Relaxed crystal structures

IrZnGa2 (P42/mnm), relaxed in HSE06:
{"group": "P4_2/mnm", "cell": {"a": 6.603, "c": 6.456}, "sites": [["Zn", "4c", 0, 0.5, 0], ["Ir", "4f", 0.3447, 0.3447, 0], ["Ga", "8j", 0.1595, 0.1595, 0.2677]]}

HfZnAs2 (I-42d), relaxed in HSE06:
{"group": "I-42d", "cell": {"a": 5.889, "c": 11.82}, "sites": [["Zn", "4a", 0, 0, 0], ["Hf", "4b", 0, 0, 0.5], ["As", "8d", 0.2391, 0.25, 0.125]]}
